Relaxed structures: Pnma PtSi(101) on R-3m Ti5Al2C3(0001)

3 cells of PtSi(101) on 11 of Ti5Al2C3(0001), with [10-1] along [41-50]; the film is strained by +3.6% and −2.4% in the plane and −0.6% along its normal. The learned potential PET-MAD placed the film on the substrate, for up to three pairs of terminations. DFT then relaxed up to 6 Å on each side of the interface, with the rest of the substrate held and the rest of the film rigid, and the same atoms of each slab alone.

The interface (22 Al, 33 C, 36 Pt, 36 Si and 55 Ti atoms), relaxed in r2SCAN+rVV10:
182
Lattice="-1.5305 7.9526 0 -10.7133 -2.6509 0 0 0 40.32" pbc="T T F"
Al -9.177 -1.769 6.95
Al -10.708 0.882 6.95
Al -7.647 0.882 6.95
Al -4.586 0.882 6.95
Al -1.525 0.882 6.95
Al -9.177 3.532 6.95
Al -6.116 3.533 6.95
Al -3.055 3.533 6.95
Al -7.647 6.183 6.95
Al -4.586 6.183 6.95
Al -1.525 6.183 6.95
Ti -9.182 0 9.179
Ti -6.121 0 9.179
Ti -3.06 0 9.179
Ti 0.001 -0.001 9.179
Ti -10.712 2.65 9.179
Ti -7.652 2.65 9.179
Ti -4.59 2.65 9.179
Ti -1.53 2.65 9.179
Ti -9.182 5.301 9.179
Ti -6.121 5.301 9.179
Ti -3.06 5.301 9.179
C -10.712 -0.884 10.34
C -7.651 -0.884 10.34
C -4.59 -0.884 10.34
C -9.182 1.766 10.34
C -6.121 1.766 10.34
C -3.06 1.766 10.34
C -10.712 4.417 10.34
C -7.651 4.417 10.34
C -4.59 4.417 10.34
C -1.529 4.417 10.34
C -3.06 7.068 10.34
Ti -9.182 -1.768 11.483
Ti -10.713 0.883 11.483
Ti -7.651 0.883 11.483
Ti -4.591 0.883 11.483
Ti -1.53 0.883 11.483
Ti -9.182 3.534 11.483
Ti -6.121 3.534 11.483
Ti -3.06 3.534 11.483
Ti -7.651 6.185 11.483
Ti -4.591 6.185 11.483
Ti -1.53 6.185 11.483
Al -9.183 0 13.732
Al -6.122 0 13.732
Al -3.061 0 13.732
Al 0 0 13.732
Al -10.713 2.651 13.732
Al -7.652 2.651 13.732
Al -4.591 2.651 13.732
Al -1.53 2.651 13.732
Al -9.183 5.302 13.732
Al -6.122 5.302 13.732
Al -3.061 5.302 13.732
Ti -9.183 -1.767 16.016
Ti -10.713 0.884 16.016
Ti -7.652 0.884 16.016
Ti -4.591 0.884 16.016
Ti -1.53 0.884 16.016
Ti -9.183 3.534 16.016
Ti -6.122 3.535 16.016
Ti -3.061 3.534 16.016
Ti -7.652 6.185 16.016
Ti -4.591 6.185 16.016
Ti -1.53 6.185 16.016
C -10.712 -0.889 17.095
C -7.661 -0.887 17.094
C -4.598 -0.886 17.083
C -9.184 1.763 17.099
C -6.129 1.77 17.089
C -3.059 1.767 17.082
C -10.715 4.41 17.099
C -7.663 4.417 17.1
C -4.599 4.418 17.084
C -1.529 4.41 17.093
C -3.058 7.059 17.086
Ti -9.191 -0.005 18.39
Ti -6.139 0.007 18.36
Ti -3.054 0.003 18.357
Ti -10.711 2.64 18.402
Ti -1.518 2.635 18.382
Ti -7.666 2.665 18.398
Ti -4.598 2.666 18.367
Ti -12.234 5.3 18.393
Ti -9.191 5.294 18.407
Ti -6.144 5.293 18.378
Ti -3.064 5.281 18.364
C -4.583 0.911 19.61
C -3.087 3.51 19.639
C -4.613 6.178 19.633
C -9.182 -1.773 19.699
C -10.716 0.859 19.675
C -7.648 0.9 19.659
C -1.507 0.863 19.66
C -9.191 3.543 19.746
C -6.134 3.574 19.707
C -1.528 6.147 19.685
C -7.669 6.183 19.687
Ti -4.607 -0.85 20.637
Ti -7.655 -0.856 20.741
Ti -3.064 1.745 20.714
Ti -6.11 1.796 20.703
Ti -1.575 4.351 20.734
Ti -4.591 4.452 20.748
Ti -3.068 7.022 20.678
Ti -10.695 -0.89 20.831
Ti -9.179 1.747 20.78
Ti -10.74 4.407 20.806
Ti -7.673 4.43 20.859
Pt -7.382 2.174 22.939
Pt -3.837 3.008 22.914
Pt -0.948 -0.203 22.987
Si -8.838 0.145 22.975
Si -5.134 0.896 22.984
Pt -10.919 1.451 22.983
Si -1.589 2.103 23.004
Pt -9.822 5.716 22.961
Pt -6.165 6.415 23.042
Si -2.467 5.202 23.138
Si -9.449 3.369 23.384
Si -5.936 4.084 23.385
Si -7.972 5.788 24.445
Si -4.207 6.812 24.38
Si -11.431 4.947 24.529
Si -10.678 0.342 25.131
Si -7.091 1.147 25.116
Si -3.541 2.076 25.13
Pt -3.877 4.501 25.289
Pt -8.562 -0.811 25.371
Pt -4.96 0.044 25.351
Pt -1.418 1.019 25.413
Pt -7.494 3.542 25.385
Pt -10.963 2.736 25.47
Pt -5.259 2.4 26.931
Pt -11.46 5.023 26.931
Pt -7.877 5.878 26.878
Pt -4.316 6.757 26.855
Pt -8.825 1.479 26.971
Pt -1.693 3.296 26.97
Si -5.741 4.745 27.024
Si -2.187 5.638 27.025
Si -9.317 3.856 27.072
Si -8.488 -0.86 27.771
Si -4.917 0.023 27.771
Si -1.346 0.907 27.771
Si -10.58 0.77 28.508
Si -7.009 1.653 28.508
Si -3.438 2.537 28.508
Si -11.262 4.019 29.223
Si -7.691 4.903 29.223
Si -4.12 5.786 29.223
Pt -10.227 -1.578 29.332
Pt -6.656 -0.694 29.332
Pt -3.085 0.189 29.332
Pt -9.142 2.888 29.405
Pt -5.571 3.772 29.405
Pt -1.999 4.655 29.405
Pt -10.563 0.754 30.885
Pt -6.992 1.637 30.885
Pt -3.421 2.521 30.885
Pt -9.552 5.264 30.907
Pt -5.981 6.147 30.907
Pt -2.409 7.031 30.907
Si -8.434 -0.291 31.167
Si -4.863 0.593 31.167
Si -1.292 1.476 31.167
Si -9.101 3.016 31.849
Si -5.53 3.899 31.849
Si -1.958 4.783 31.849
Si -11.239 4.65 32.709
Si -7.668 5.534 32.709
Si -4.097 6.417 32.709
Pt -10.819 2.318 33.25
Pt -7.248 3.202 33.25
Pt -3.677 4.086 33.25
Pt -8.238 -1.139 33.314
Pt -4.667 -0.256 33.314
Pt -1.095 0.628 33.314
Si -10.397 -0.078 33.394
Si -6.825 0.806 33.394
Si -3.254 1.689 33.394

The strained slab of Pnma PtSi(101) alone (36 Pt and 36 Si atoms), relaxed in r2SCAN+rVV10:
72
Lattice="-1.5305 7.9526 0 -10.7133 -2.6509 0 0 0 24" pbc="T T F"
Si -8.909 -0.048 6.674
Si -5.337 0.836 6.675
Pt -11.092 0.933 6.748
Si -1.766 1.719 6.674
Pt -7.521 1.817 6.748
Pt -3.95 2.7 6.748
Pt -9.825 5.593 6.943
Pt -6.254 6.476 6.943
Pt -2.683 7.36 6.943
Si -9.318 3.301 7.507
Si -5.747 4.185 7.507
Si -2.176 5.069 7.507
Si -11.53 4.848 8.309
Si -7.959 5.732 8.309
Si -4.388 6.616 8.309
Si -10.652 0.253 8.938
Si -7.081 1.137 8.938
Si -3.51 2.02 8.938
Pt -11.002 2.607 9.238
Pt -7.431 3.49 9.238
Pt -3.86 4.374 9.238
Pt -8.521 -0.773 9.26
Pt -4.95 0.111 9.26
Pt -1.379 0.994 9.26
Pt -11.471 5.002 10.75
Pt -7.9 5.885 10.75
Pt -4.329 6.769 10.75
Pt -8.856 1.516 10.838
Pt -5.285 2.399 10.838
Pt -1.714 3.283 10.838
Si -9.336 3.873 10.93
Si -5.765 4.756 10.93
Si -2.194 5.64 10.93
Si -8.497 -0.861 11.63
Si -4.926 0.023 11.63
Si -1.355 0.907 11.63
Si -10.589 0.769 12.368
Si -7.018 1.653 12.368
Si -3.447 2.537 12.368
Si -11.271 4.019 13.082
Si -7.7 4.902 13.082
Si -4.129 5.786 13.082
Pt -10.237 -1.578 13.191
Pt -6.665 -0.695 13.191
Pt -3.094 0.189 13.191
Pt -9.151 2.888 13.265
Pt -5.58 3.772 13.265
Pt -2.009 4.655 13.265
Pt -10.572 0.753 14.744
Pt -7.001 1.637 14.744
Pt -3.43 2.521 14.744
Pt -9.561 5.263 14.766
Pt -5.99 6.147 14.766
Pt -2.419 7.031 14.766
Si -8.443 -0.291 15.026
Si -4.872 0.592 15.026
Si -1.301 1.476 15.026
Si -9.11 3.016 15.708
Si -5.539 3.899 15.708
Si -1.968 4.783 15.708
Si -11.248 4.65 16.569
Si -7.677 5.533 16.569
Si -4.106 6.417 16.569
Pt -10.828 2.318 17.109
Pt -7.257 3.202 17.109
Pt -3.686 4.085 17.109
Pt -8.247 -1.14 17.173
Pt -4.676 -0.256 17.173
Pt -1.105 0.628 17.173
Si -10.406 -0.078 17.254
Si -6.835 0.806 17.254
Si -3.264 1.689 17.254
